Relaxed crystal structures

InAsTe3 (P21/c), relaxed in HSE06:
{"group": "P2_1/c", "cell": {"a": 8.305, "b": 12.457, "c": 7.167, "beta": 97.7}, "sites": [["In", "4e", 0.1322, 0.6384, 0.7211], ["As", "4e", 0.356, 0.0073, 0.7648], ["Te", "4e", 0.2323, 0.0475, 0.4166], ["Te", "4e", 0.1893, 0.1401, 0.9425], ["Te", "4e", 0.3089, 0.814, 0.9146]]}

InAsTe3 (P21/m), relaxed in HSE06:
{"group": "P2_1/m", "cell": {"a": 6.322, "b": 4.101, "c": 14.869, "beta": 98.2}, "sites": [["In", "2e", 0.0869, 0.25, 0.1007], ["As", "2e", 0.1272, 0.25, 0.3606], ["Te", "2e", 0.2241, 0.25, 0.9248], ["Te", "2e", 0.4009, 0.25, 0.2462], ["Te", "2e", 0.7097, 0.25, 0.5332]]}

AgInTe2 (I-42d), no spin, relaxed in HSE06:
{"group": "I-42d", "cell": {"a": 6.533, "c": 12.813}, "sites": [["Ag", "4a", 0, 0, 0], ["In", "4b", 0, 0, 0.5], ["Te", "8d", 0.25, 0.25, 0.125]]}
